Relaxed surfaces of Si2Al15Ga16As31 (R3m)

Miller indices refer to the conventional cell with roughly a = 8.0 Å, c = 78.4 Å. A slab's termination, or an adsorbate's site, needn't be the most stable one. Unless it was free, the lattice is the bulk crystal's, which may come from another functional.

A (11-20) slab (45 Al, 93 As, 48 Ga and 6 Si atoms), relaxed in r2SCAN with the first 64 atoms held:
192
Lattice="13.8955 0 0 4.6318 26.18 0 0 0 24.0106" pbc="T T F"
Al 3.498 0.068 10.981
As 3.463 2.474 11.042
As 10.411 2.474 11.005
Ga 5.77 3.305 10.989
As 5.803 5.74 11.046
As 12.75 5.74 11.001
Al 8.13 6.52 10.982
As 8.096 8.996 11.04
As 15.044 8.996 11.007
Ga 3.47 9.792 11.03
Ga 10.418 9.792 11.018
As 3.475 12.269 11.022
As 10.422 12.269 11.025
Al 5.788 13.074 11.02
Al 12.736 13.074 11.027
As 5.789 15.545 11.022
As 12.737 15.545 11.025
Ga 8.104 16.361 11.027
Ga 15.051 16.361 11.02
As 8.102 18.837 11.03
As 15.05 18.837 11.017
Al 3.475 19.616 11.022
Al 10.423 19.616 11.025
As 10.421 22.082 11.022
As 17.369 22.082 11.025
Ga 5.774 22.921 10.996
As 5.767 25.403 10.985
Al 10.446 0.068 11.066
Ga 12.718 3.305 11.058
Al 1.182 6.52 11.065
Ga 12.722 22.921 11.051
As 12.715 25.403 11.063
Si 6.948 0.064 13.029
Al 13.847 0.068 13.029
As 6.948 2.438 13.029
As 13.917 2.474 13.029
Ga 9.303 3.305 13.029
Ga 2.316 3.427 13.029
As 9.238 5.74 13.029
Si 2.316 5.777 13.029
Al 4.584 6.52 13.029
Al 11.58 6.493 13.029
As 4.651 8.996 13.029
As 11.58 8.971 13.029
Ga 6.948 9.841 13.029
Ga 13.902 9.792 13.029
As 6.948 12.302 13.029
As 13.894 12.269 13.029
Al 2.316 13.069 13.029
Al 9.268 13.074 13.029
As 9.266 15.545 13.029
As 16.211 15.549 13.029
Ga 4.636 16.361 13.029
Ga 11.58 16.357 13.029
As 4.639 18.837 13.029
As 11.58 18.822 13.029
Al 13.894 19.616 13.029
Al 6.948 19.667 13.029
As 13.897 22.082 13.029
As 6.948 22.166 13.029
Ga 9.295 22.921 13.029
Ga 16.211 22.897 13.029
As 16.211 25.339 13.029
As 9.309 25.403 13.029
As 10.3 2.558 6.745
As 3.351 2.578 6.763
As 12.675 5.79 6.772
As 5.634 5.856 6.757
As 7.941 9.126 6.782
As 14.934 9.09 6.807
As 3.356 12.344 6.804
As 10.294 12.361 6.799
As 5.663 15.636 6.801
As 12.602 15.654 6.798
As 7.986 18.902 6.799
As 14.921 18.917 6.803
As 10.307 22.191 6.804
As 17.226 22.193 6.798
As 12.665 25.459 6.874
As 5.574 25.523 6.989
Ga 12.406 3.498 7.412
Ga 5.489 3.559 7.425
Al 7.807 6.766 7.44
Al 3.151 0.319 7.517
Al 10.15 0.301 7.466
Al 14.769 6.756 7.455
Ga 3.165 10.019 7.474
Ga 10.079 10.027 7.455
Al 5.47 13.301 7.476
Al 12.404 13.32 7.471
Ga 7.786 16.575 7.468
Ga 14.724 16.587 7.47
Al 10.1 19.86 7.473
Al 17.039 19.855 7.475
Ga 5.422 23.128 7.525
Ga 12.421 23.148 7.485
Al 6.954 0.032 8.948
Ga 2.378 3.244 8.947
Ga 9.283 3.373 8.918
Al 4.686 6.482 8.946
Al 11.586 6.493 8.917
Al 9.308 13.048 8.945
Al 2.362 13.051 8.944
Al 6.992 19.592 8.94
Al 13.941 19.628 8.947
Ga 9.3 22.885 8.948
Si 13.89 0.049 9.026
As 13.91 2.425 9.046
As 6.974 2.46 9.005
As 2.348 5.696 9.027
Si 9.301 5.741 8.984
As 4.667 8.954 9.038
As 11.614 8.972 9.007
Ga 6.993 9.777 8.96
Ga 13.921 9.807 8.953
As 6.98 12.254 9.033
As 13.927 12.277 9.022
As 9.294 15.524 9.035
As 16.24 15.524 9.025
Ga 4.666 16.332 8.952
Ga 11.615 16.341 8.956
As 4.664 18.805 9.023
As 11.618 18.816 9.029
As 6.979 22.063 9.024
Ga 16.268 22.896 8.963
As 9.284 25.343 9.013
As 13.934 22.107 9.055
As 16.277 25.384 9.066
Al 10.449 0.08 15.019
As 3.514 2.438 14.977
Ga 12.678 3.299 15.003
As 5.87 5.708 14.996
As 8.138 8.941 15.001
As 15.073 8.964 15.046
As 3.505 12.249 15.028
As 10.454 12.253 15.021
As 5.82 15.521 15.025
As 12.767 15.525 15.023
As 8.137 18.82 15.019
As 15.081 18.82 15.036
As 17.411 22.048 15.005
As 10.45 22.07 15.025
As 5.828 25.365 15.007
As 12.72 25.406 14.968
As 10.378 2.496 15.082
As 12.742 5.746 15.101
Al 1.213 6.479 15.086
Ga 3.501 9.769 15.087
Ga 10.451 9.774 15.104
Al 5.831 13.047 15.117
Al 12.78 13.051 15.112
Ga 8.139 16.341 15.092
Ga 15.086 16.34 15.103
Al 3.522 19.581 15.118
Al 10.468 19.603 15.107
Ga 5.816 22.876 15.124
Ga 12.755 22.918 15.053
Al 3.555 0.026 15.163
Ga 5.824 3.263 15.164
Al 8.231 6.454 15.245
Si 13.615 0.273 16.454
Ga 15.926 23.156 16.529
Al 6.586 0.31 16.596
Ga 2.06 3.511 16.559
Al 4.322 6.704 16.565
Ga 6.644 9.995 16.572
Ga 13.571 10.056 16.586
Al 8.937 13.303 16.574
Al 15.886 13.312 16.576
Ga 4.313 16.576 16.588
Ga 11.265 16.593 16.588
Al 6.62 19.854 16.582
Al 13.571 19.916 16.571
Ga 8.945 23.134 16.59
Ga 8.945 3.717 16.726
Al 11.148 6.739 16.677
As 16.222 25.516 17.144
As 13.792 2.438 17.165
As 4.51 9.046 17.226
As 11.464 9.107 17.241
As 6.826 12.331 17.249
As 9.136 15.648 17.244
As 13.778 22.282 17.215
As 6.832 2.567 17.295
As 2.184 5.782 17.303
As 13.772 12.379 17.26
As 16.086 15.644 17.252
As 4.51 18.899 17.263
As 11.467 18.931 17.253
As 6.822 22.186 17.258
As 9.145 25.433 17.28
Si 9.045 5.926 17.517

A (11-20) slab (45 Al, 93 As, 48 Ga and 6 Si atoms), relaxed in r2SCAN:
192
Lattice="13.8955 0 0 4.6318 26.18 0 0 0 26.0185" pbc="T T F"
As 10.322 2.547 6.726
As 12.587 5.852 6.708
As 14.916 9.111 6.739
As 3.365 12.359 6.768
As 5.682 15.626 6.768
As 7.996 18.924 6.782
As 10.314 22.163 6.787
As 12.538 25.519 7
Ga 12.379 3.596 7.368
Al 14.686 6.81 7.404
Ga 3.086 10.075 7.411
Ga 7.716 16.642 7.425
Al 10.049 0.351 7.528
Al 5.407 13.351 7.473
Al 10.053 19.883 7.484
Ga 12.327 23.174 7.49
As 9.159 5.756 8.704
As 13.826 12.331 8.739
As 16.152 15.599 8.732
As 4.578 18.91 8.734
As 6.888 2.397 8.815
Si 2.416 5.693 8.785
As 11.52 9.006 8.751
As 6.907 22.214 8.752
As 9.301 25.449 8.832
As 13.974 2.449 8.9
Ga 9.21 3.328 8.892
Al 11.494 6.538 8.884
As 4.698 8.972 8.94
Ga 13.824 9.874 8.892
Al 16.14 13.126 8.894
As 9.317 15.508 8.941
Ga 4.553 16.452 8.888
Al 6.881 19.725 8.903
As 13.96 22.039 8.949
Ga 9.231 22.981 8.937
As 16.281 25.295 8.938
As 7.022 12.236 8.956
As 11.656 18.747 8.963
Si 6.897 0.056 9.053
Ga 2.233 3.465 9.4
Al 4.504 6.606 9.411
Al 13.738 0.175 9.488
Ga 6.836 9.884 9.486
Al 9.17 13.164 9.49
Ga 11.474 16.389 9.492
Al 13.801 19.694 9.486
Ga 16.111 22.959 9.482
As 10.439 2.438 10.939
Ga 5.959 3.165 10.932
As 12.816 5.715 10.918
Al 8.349 6.338 10.91
Al 1.269 6.474 10.913
As 15.086 8.948 10.915
Ga 10.653 9.614 10.898
As 3.512 12.254 10.927
Al 12.964 12.901 10.89
As 5.812 15.526 10.921
Ga 15.297 16.182 10.885
As 8.143 18.815 10.926
Al 3.703 19.463 10.883
As 10.459 22.05 10.946
Ga 6.019 22.766 10.907
Al 8.3 26.111 10.948
Al 10.483 0.034 11.019
As 3.604 2.371 11.037
Ga 12.731 3.281 10.998
As 5.962 5.631 11.022
As 8.282 8.847 11.049
Ga 3.478 9.796 11.047
As 12.786 25.351 10.973
As 10.603 12.132 11.057
Al 5.813 13.069 11.055
As 12.93 15.401 11.073
Ga 8.104 16.359 11.058
As 15.241 18.693 11.062
Al 10.452 19.6 11.058
As 17.563 21.956 11.06
Ga 12.742 22.892 11.055
As 5.909 25.291 11.102
As 7.046 2.409 13.009
As 13.966 2.378 13.009
Ga 2.43 3.243 13.009
Ga 9.36 3.332 13.009
As 2.37 5.689 13.009
Si 9.377 5.702 13.009
Al 4.733 6.423 13.009
Al 11.679 6.426 13.009
As 4.706 8.91 13.009
As 11.715 8.907 13.009
Ga 7.039 9.708 13.009
Ga 14.035 9.713 13.009
As 7.041 12.201 13.009
As 14.006 12.194 13.009
Al 2.429 12.994 13.009
Al 9.376 12.993 13.009
As 9.346 15.483 13.009
As 16.323 15.466 13.009
Ga 4.75 16.282 13.009
Ga 11.677 16.285 13.009
As 4.732 18.755 13.009
As 11.694 18.766 13.009
Al 7.053 19.546 13.009
Al 14.027 19.573 13.009
As 7.051 22.017 13.009
As 14.008 22.068 13.009
Ga 9.37 22.834 13.009
Ga 16.356 22.849 13.009
As 9.341 25.288 13.009
As 16.369 25.339 13.009
Si 4.75 26.176 13.009
Al 11.626 26.168 13.009
As 12.93 15.401 14.945
As 5.909 25.291 14.916
Al 10.483 0.034 14.999
As 3.604 2.371 14.982
Ga 12.731 3.281 15.02
As 5.962 5.631 14.996
As 8.282 8.847 14.97
Ga 3.478 9.796 14.971
As 10.603 12.132 14.961
Al 5.813 13.069 14.963
Ga 8.104 16.359 14.961
As 15.241 18.693 14.957
Al 10.452 19.6 14.961
As 17.563 21.956 14.959
Ga 12.742 22.892 14.963
As 12.786 25.351 15.045
As 10.439 2.438 15.08
Ga 5.959 3.165 15.086
As 12.816 5.715 15.101
Al 8.349 6.338 15.109
Al 1.269 6.474 15.105
As 15.086 8.948 15.103
Ga 10.653 9.614 15.12
As 3.512 12.254 15.091
Al 12.964 12.901 15.128
As 5.812 15.526 15.098
Ga 15.297 16.182 15.134
As 8.143 18.815 15.092
Al 3.703 19.463 15.135
As 10.459 22.05 15.072
Ga 6.019 22.766 15.111
Al 8.3 26.111 15.07
Al 13.738 0.175 16.53
Ga 6.836 9.884 16.532
Al 9.17 13.164 16.528
Ga 11.474 16.389 16.526
Al 13.801 19.694 16.532
Ga 16.111 22.959 16.537
Ga 2.233 3.465 16.618
Al 4.504 6.606 16.608
Si 6.897 0.056 16.965
As 13.974 2.449 17.119
Ga 9.21 3.328 17.126
Al 11.494 6.538 17.134
As 4.698 8.972 17.079
Ga 13.824 9.874 17.126
As 7.022 12.236 17.062
Al 16.14 13.126 17.125
As 9.317 15.508 17.077
Ga 4.553 16.452 17.131
As 11.656 18.747 17.056
Al 6.881 19.725 17.115
As 13.96 22.039 17.07
Ga 9.231 22.981 17.082
As 16.281 25.295 17.08
As 6.888 2.397 17.203
Si 2.416 5.693 17.234
As 9.301 25.449 17.186
As 9.159 5.756 17.314
As 11.52 9.006 17.268
As 13.826 12.331 17.279
As 16.152 15.599 17.287
As 4.578 18.91 17.285
As 6.907 22.214 17.267
Al 10.049 0.351 18.49
Al 5.407 13.351 18.546
Al 10.053 19.883 18.535
Ga 12.327 23.174 18.528
Al 14.686 6.81 18.615
Ga 3.086 10.075 18.607
Ga 7.716 16.642 18.593
Ga 12.379 3.596 18.65
As 12.538 25.519 19.019
As 7.996 18.924 19.236
As 10.314 22.163 19.232
As 10.322 2.547 19.292
As 12.587 5.852 19.311
As 14.916 9.111 19.28
As 3.365 12.359 19.251
As 5.682 15.626 19.251

A (1 0 -1 16) slab (45 Al, 93 As, 48 Ga and 6 Si atoms), relaxed in r2SCAN with the first 64 atoms held:
192
Lattice="8.0226 0 0 0 45.37 0 0 0 24.081" pbc="T T F"
As 0 1.407 10.99
Al 2.048 2.857 10.979
Al 5.975 2.857 10.979
As 0 7.085 11.021
Ga 1.971 8.544 11.034
Ga 6.051 8.544 11.034
Si 4.011 12.791 11.008
As 0 18.416 11.041
As 4.011 24.122 11.024
As 0 29.775 11.047
As 4.011 29.779 11.045
As 0 35.452 11.029
As 4.011 35.45 11.045
As 4.011 41.162 10.986
Ga 1.978 42.557 11.047
Ga 6.044 42.557 11.047
As 4.011 1.406 11.068
As 4.011 7.081 11.063
As 0 12.79 11.054
Al 2.047 14.146 11.056
Al 5.975 14.146 11.056
As 4.011 18.417 11.073
Ga 2 19.839 11.072
Ga 6.023 19.839 11.072
As 0 24.104 11.053
Al 2.002 25.514 11.064
Al 6.02 25.514 11.064
Ga 2.002 31.194 11.051
Ga 6.02 31.194 11.051
Al 2.007 36.853 11.064
Al 6.015 36.853 11.064
As 0 41.113 11.054
Ga 4.011 11.435 12.927
As 2.045 4.299 13.033
As 5.978 4.299 13.033
Si 4.011 5.711 13.002
Al 0 5.754 13.026
As 2.024 9.948 13.044
As 5.998 9.948 13.044
Ga 0 11.332 13.004
As 1.983 15.596 13.036
As 6.039 15.596 13.036
Ga 4.011 22.701 13.035
As 2.012 38.299 13.04
As 6.01 38.299 13.04
Al 4.011 39.72 13.028
Ga 0 45.355 13.024
Ga 4.011 -0.003 13.062
Al 0 17.041 13.102
Al 4.011 16.987 13.096
As 2.022 21.276 13.062
As 6.001 21.276 13.062
Ga 0 22.668 13.071
As 2.004 26.939 13.056
As 6.018 26.939 13.056
Al 0 28.347 13.065
Al 4.011 28.347 13.071
As 2.007 32.614 13.054
As 6.015 32.614 13.054
Ga 0 34.027 13.052
Ga 4.011 34.028 13.058
Al 0 39.692 13.071
As 2.007 43.952 13.06
As 6.016 43.952 13.06
Si 0 6.833 6.567
As 4.011 1.289 6.794
As 4.011 12.583 6.822
As 0 18.302 6.784
As 4.011 18.277 6.828
As 0 23.955 6.843
As 4.011 23.961 6.829
As 0 29.633 6.801
As 4.011 29.627 6.804
As 0 35.311 6.822
As 4.011 35.308 6.831
As 0 40.977 6.797
As 4.011 41.083 6.836
As 4.011 6.943 6.858
As 0 12.583 6.908
As 0 1.218 6.964
Al 1.909 8.043 7.422
Al 6.114 8.043 7.422
Ga 2.046 2.494 7.544
Ga 5.976 2.494 7.544
Ga 2.025 13.77 7.539
Ga 5.998 13.77 7.539
Al 2.006 19.45 7.484
Al 6.017 19.45 7.484
Ga 2.006 25.129 7.5
Ga 6.017 25.129 7.5
Al 2.007 30.787 7.473
Al 6.016 30.787 7.473
Ga 2.005 36.477 7.489
Ga 6.018 36.477 7.489
Al 1.963 42.183 7.47
Al 6.059 42.183 7.47
Ga 0 5.898 8.758
Ga 4.011 5.712 8.923
Ga 0 17.079 8.936
Ga 4.011 39.754 8.935
Si 0 0.061 9.004
Al 4.011 0.128 8.957
As 2.02 9.903 9.006
As 6.003 9.903 9.006
Al 0 11.328 9.031
Al 4.011 11.389 9.014
Ga 4.011 17.052 8.981
Al 0 22.706 8.99
Al 4.011 22.71 8.975
Ga 0 28.402 8.954
Ga 4.011 28.399 8.959
As 2.006 32.644 9.038
As 6.017 32.644 9.038
Al 0 34.052 8.964
Al 4.011 34.054 8.976
Ga 0 39.742 8.963
As 1.965 44.05 9.049
As 6.057 44.05 9.049
As 1.969 4.334 9.059
As 6.054 4.334 9.059
As 1.993 15.639 9.072
As 6.03 15.639 9.072
As 2.008 21.293 9.056
As 6.015 21.293 9.056
As 2.003 26.982 9.066
As 6.019 26.982 9.066
As 2.01 38.328 9.058
As 6.013 38.328 9.058
As 0 1.515 14.966
As 4.011 1.462 15.04
As 4.011 7.084 14.98
Al 1.969 8.565 15.037
Al 6.054 8.565 15.037
As 0 12.809 15.041
As 4.011 12.845 14.986
As 4.011 24.143 15.046
As 0 35.502 15.045
As 4.011 41.165 15.033
Ga 2.032 2.913 15.113
Ga 5.99 2.913 15.113
As 0 7.095 15.063
Ga 2.034 14.304 15.135
Ga 5.988 14.304 15.135
Si 0 18.493 15.063
As 4.011 18.462 15.083
As 0 24.131 15.07
Ga 2.003 25.551 15.128
Ga 6.02 25.551 15.128
As 0 29.816 15.05
As 4.011 29.818 15.054
Al 2.005 31.231 15.142
Al 6.018 31.231 15.142
As 4.011 35.495 15.054
Ga 2.009 36.915 15.12
Ga 6.013 36.915 15.12
As 0 41.157 15.052
Al 2.002 42.577 15.15
Al 6.02 42.577 15.15
Al 1.987 19.895 15.172
Al 6.036 19.895 15.172
Si 0 10.989 16.447
Al 4.011 11.047 16.504
Al 0 45.031 16.547
Ga 4.011 5.237 16.584
Ga 0 5.261 16.614
Ga 0 16.718 16.597
Al 0 22.275 16.64
Al 4.011 22.317 16.641
Ga 0 27.966 16.63
Ga 4.011 27.965 16.63
Al 0 33.645 16.606
Al 4.011 33.639 16.612
Ga 0 39.311 16.629
Ga 4.011 39.318 16.614
Al 4.011 44.988 16.599
Ga 4.011 16.607 16.654
As 1.933 9.85 17.17
As 6.089 9.85 17.17
As 2.007 4.075 17.292
As 6.015 4.075 17.292
As 1.98 15.419 17.307
As 6.043 15.419 17.307
As 2.022 21.16 17.312
As 6.001 21.16 17.312
As 2.005 26.789 17.288
As 6.017 26.789 17.288
As 2.003 32.49 17.271
As 6.019 32.49 17.271
As 2.01 38.138 17.284
As 6.013 38.138 17.284
As 1.988 43.861 17.254
As 6.035 43.861 17.254

A (1 0 -1 10) slab (30 Al, 62 As, 32 Ga and 4 Si atoms), relaxed in r2SCAN with the first 63 atoms held:
128
Lattice="8.0226 0 0 0 34.9534 0 0 0 23.4536" pbc="T T F"
As 1.987 4.162 9.596
As 6.035 4.162 9.596
As 0 12.857 9.62
As 4.011 12.863 9.589
As 2.007 21.618 9.601
As 6.015 21.618 9.601
As 0 30.349 9.605
Ga 0 5.636 9.824
Ga 4.011 5.518 9.875
Ga 2.012 14.241 9.946
Ga 6.011 14.241 9.946
Ga 0 22.993 9.924
Ga 4.011 22.993 9.93
Ga 1.978 31.756 9.929
Ga 6.044 31.756 9.929
As 0 0.923 10.841
As 4.011 0.905 10.917
As 2.028 9.661 10.884
As 5.995 9.661 10.884
As 0 18.421 10.882
As 4.011 18.397 10.905
As 2.012 27.154 10.892
As 6.01 27.154 10.892
Al 2.048 2.337 11.163
Al 5.975 2.337 11.163
Al 2.009 19.767 11.24
Al 6.013 19.767 11.24
Al 0 28.504 11.241
Al 4.011 28.54 11.206
Al 0 11.001 11.262
Al 4.011 11.053 11.28
As 0 6.442 12.174
As 4.011 6.429 12.214
As 1.989 15.184 12.212
As 6.033 15.184 12.212
As 0 23.922 12.2
As 4.011 23.918 12.201
As 2.007 32.652 12.208
As 6.016 32.652 12.208
Ga 1.971 7.86 12.521
Ga 6.051 7.86 12.521
Ga 4.011 16.536 12.54
Ga 0 16.577 12.513
Ga 2.009 25.299 12.531
Ga 6.013 25.299 12.531
Ga 0 34.026 12.496
Ga 4.011 34.029 12.535
As 2.045 3.269 13.493
As 5.978 3.269 13.493
As 0 11.988 13.515
Si 4.011 11.999 13.471
As 2.007 20.697 13.505
As 6.016 20.697 13.505
As 0 29.443 13.5
As 4.011 29.448 13.485
Al 0 4.687 13.82
Si 4.011 4.651 13.787
Al 2.047 13.307 13.828
Al 5.975 13.307 13.828
Al 0 22.064 13.843
Al 4.011 22.065 13.837
Al 2.004 30.803 13.841
Al 6.019 30.803 13.841
As 2.023 10.468 6.739
As 5.999 10.468 6.739
As 4.011 1.625 6.801
As 0 1.508 6.941
As 0 19.065 6.853
As 4.011 19.057 6.864
As 2.017 27.827 6.861
As 6.005 27.827 6.861
Ga 4.011 11.473 7.627
Ga 2.034 2.594 7.729
Ga 5.989 2.594 7.729
Ga 0 11.385 7.694
Ga 2.005 20.033 7.732
Ga 6.017 20.033 7.732
Ga 0 28.777 7.72
Ga 4.011 28.808 7.748
As 4.011 7.157 8.078
As 2.004 15.893 8.191
As 6.019 15.893 8.191
As 0 24.662 8.186
As 4.011 24.657 8.188
As 1.939 33.483 8.19
As 6.084 33.483 8.19
Al 2.202 8.717 8.488
Al 5.821 8.717 8.488
Al 0 17.235 8.572
Al 4.011 17.228 8.584
Al 2.008 25.985 8.575
Al 6.015 25.985 8.575
Al 4.011 34.823 8.607
Si 0 7.718 8.709
Si 0 34.779 8.652
As 4.011 30.403 9.629
Ga 0 9.968 14.726
Ga 4.011 10.056 14.691
As 0 0.109 14.804
Ga 2.01 18.692 14.751
Ga 6.012 18.692 14.751
Ga 0 27.46 14.768
Ga 4.011 27.464 14.753
As 4.011 0.044 14.861
As 2.02 8.689 14.954
As 6.002 8.689 14.954
As 0 17.416 14.988
As 4.011 17.403 15.011
As 2.007 26.173 15.001
As 6.015 26.173 15.001
Ga 2.03 1.451 15.275
Ga 5.992 1.451 15.275
Al 0 32.845 15.802
Al 4.011 32.79 15.837
Al 1.96 6.454 15.86
Al 6.063 6.454 15.86
Al 2.007 23.934 15.946
Al 6.016 23.934 15.946
Al 4.011 15.147 15.953
Al 0 15.184 15.967
As 4.011 5.181 16.111
As 1.988 31.525 16.211
As 6.034 31.525 16.211
As 0 5.17 16.288
As 1.993 13.927 16.291
As 6.029 13.927 16.291
As 0 22.68 16.28
As 4.011 22.676 16.276

A (11-23) slab (45 Al, 93 As, 48 Ga and 6 Si atoms), relaxed in r2SCAN with the first 72 atoms held:
192
Lattice="13.8955 0 0 -2.3159 26.4856 0 0 0 25.5245" pbc="T T F"
Ga 0.007 7.856 10.592
Ga 6.948 7.905 10.599
Ga -1.174 21.134 10.625
Ga 5.774 21.142 10.57
As 5.767 23.597 10.935
As -0.001 10.305 10.967
As 6.948 10.338 10.972
As -1.18 23.585 11.012
Al 2.316 11.095 11.088
Al 9.268 11.1 11.089
Al 1.182 24.421 11.143
Al 8.13 24.433 11.06
As 3.463 0.322 11.448
As 10.411 0.316 11.484
As 2.316 13.547 11.464
As 9.266 13.543 11.463
Ga 5.77 1.136 11.626
Ga 12.718 1.146 11.558
Ga 4.636 14.35 11.587
Ga 11.58 14.346 11.586
As 5.803 3.55 11.938
As 12.75 3.544 11.982
Al 1.182 4.325 12.038
As 4.639 16.797 11.961
As 11.58 16.783 11.959
Al 8.13 4.312 12.119
Al -0.002 17.567 12.079
Al 6.948 17.617 12.087
As 8.096 6.768 12.437
As 1.149 6.763 12.47
As 0.001 20.005 12.453
As 6.948 20.088 12.466
Ga 3.47 7.553 12.568
Ga 10.418 7.552 12.58
Ga 2.316 20.81 12.576
Ga 9.295 20.834 12.58
As 10.422 10.001 12.948
As 2.316 23.225 12.946
As 3.475 10.001 12.95
As 9.309 23.288 12.956
Al 5.788 10.796 13.075
Al 12.736 10.797 13.068
Al 4.583 24.123 13.084
Si 11.58 24.119 13.083
As 6.969 0.015 13.448
As -1.159 13.24 13.444
As 5.789 13.239 13.447
As 11.58 26.465 13.443
Ga 2.356 0.837 13.574
Ga 9.264 0.958 13.593
Ga 1.156 14.046 13.572
Ga 8.104 14.047 13.566
As 2.29 3.243 13.943
Si 9.264 3.28 13.948
As 8.102 16.494 13.938
As 1.154 16.492 13.95
Al 4.632 3.988 14.057
Al 11.532 4.015 14.061
Al 3.475 17.263 14.064
Al 10.423 17.263 14.06
As 4.632 6.437 14.432
As 11.598 6.462 14.436
As 3.473 19.701 14.434
As 10.421 19.701 14.437
Ga -1.174 20.534 14.536
Ga 6.955 7.249 14.557
Ga 0 7.297 14.564
Ga 5.774 20.526 14.59
As 0 9.73 14.937
As 6.946 9.697 14.932
As -1.18 22.99 14.9
As 5.767 22.978 14.977
As 6.895 10.846 6.83
As 0.084 10.465 7.016
As -1.101 23.889 7.035
As 5.569 24.167 7.009
As 3.342 1.041 7.281
As 10.286 1.048 7.288
As 2.166 14.214 7.302
As 9.144 14.289 7.317
Al 1.941 11.808 7.649
Al 8.834 11.891 7.605
Al 0.743 25.179 7.646
Al 7.609 25.181 7.671
As 5.703 4.185 7.77
As 12.533 4.268 7.758
As 4.477 17.44 7.79
As 11.456 17.484 7.81
Ga 5.461 1.81 8.09
Ga 12.411 1.876 8.096
Ga 4.295 15.04 8.107
Ga 11.263 15.087 8.125
As 7.87 7.462 8.313
As 0.94 7.556 8.297
As 6.69 20.693 8.286
As -0.219 20.778 8.344
Al 7.774 5.043 8.607
Al 0.781 5.057 8.559
Al -0.346 18.341 8.644
Al 6.583 18.287 8.613
As 9.261 23.855 8.936
As 3.563 10.599 8.995
As 10.44 10.593 8.954
Al 5.938 11.348 8.95
Al 12.825 11.293 8.984
Ga 8.812 21.467 9.041
As 2.388 23.91 9.008
Al 11.644 24.629 8.967
Si 4.701 24.656 9.02
Ga 3.101 8.227 9.063
Ga 10.006 8.199 9.05
Ga 1.939 21.506 9.072
As 6.951 0.521 9.543
As 0.012 0.561 9.48
Ga 9.293 1.372 9.52
Ga 2.299 1.517 9.496
As -1.135 13.751 9.476
As 5.807 13.775 9.496
Ga 1.171 14.601 9.525
Ga 8.12 14.629 9.534
Si 2.328 3.867 9.944
As 9.278 3.788 9.993
Al 4.631 4.58 9.976
Al 11.609 4.575 10.016
As 1.178 17.038 9.983
As 8.123 17.057 9.996
Al 3.505 17.834 10.011
Al 10.45 17.859 10.019
As 4.653 7.018 10.469
As 11.58 7.011 10.475
As 3.475 20.275 10.473
As 10.409 20.297 10.457
Al 2.353 10.457 15.125
Al 1.201 23.806 15.098
Al 9.332 10.389 15.156
Al 8.177 23.705 15.194
As 2.346 12.921 15.415
As 9.293 12.88 15.417
As 8.116 26.142 15.364
Ga 12.736 0.45 15.624
Ga 5.735 0.518 15.562
Ga 11.609 13.714 15.61
Ga 4.658 13.757 15.602
As 1.068 26.259 15.558
As 12.765 2.901 15.883
As 4.646 16.202 15.94
As 11.599 16.188 15.934
As 5.709 2.966 16.044
Al 1.236 3.752 15.985
Al 8.134 3.635 16.072
Al 0.057 16.98 16.099
Al 6.968 17.063 16.076
As 0.175 19.504 16.347
As 8.358 6.143 16.355
As 1.238 6.197 16.385
Ga 3.547 7.143 16.543
As 6.886 19.494 16.508
Ga 9.199 20.313 16.516
Al 5.43 10.542 16.631
Si 4.296 23.805 16.569
Ga 10.835 7.07 16.702
Al 12.422 10.551 16.674
Ga 2.712 20.333 16.7
Al 11.188 23.797 16.656
Ga 8.945 0.441 17.068
Ga 7.761 13.723 17.087
Ga 0.833 13.77 17.099
As 2.32 22.769 17.094
As 10.363 9.429 17.214
As 3.335 9.494 17.162
As 9.144 22.679 17.185
Ga 1.778 0.712 17.271
Al 11.134 3.549 17.569
As 5.641 12.727 17.633
Al 9.981 16.917 17.583
Al 3.113 17.063 17.63
As 4.486 25.871 17.57
Al 4.084 3.857 17.668
As 12.613 12.754 17.654
Ga -1.692 19.331 17.713
As 11.338 25.958 17.698
Ga 6.541 6.154 17.768
As 7.88 15.92 18.097
As 1.01 15.962 18.112
As 9.024 2.573 18.16
Si 1.914 2.957 18.213
Ga 0.093 4.935 18.16
As 10.124 19.122 18.643
As 11.689 5.627 18.662
As 4.453 6.046 18.694
As 3.419 19.185 18.687
Ga 6.022 19.098 18.988
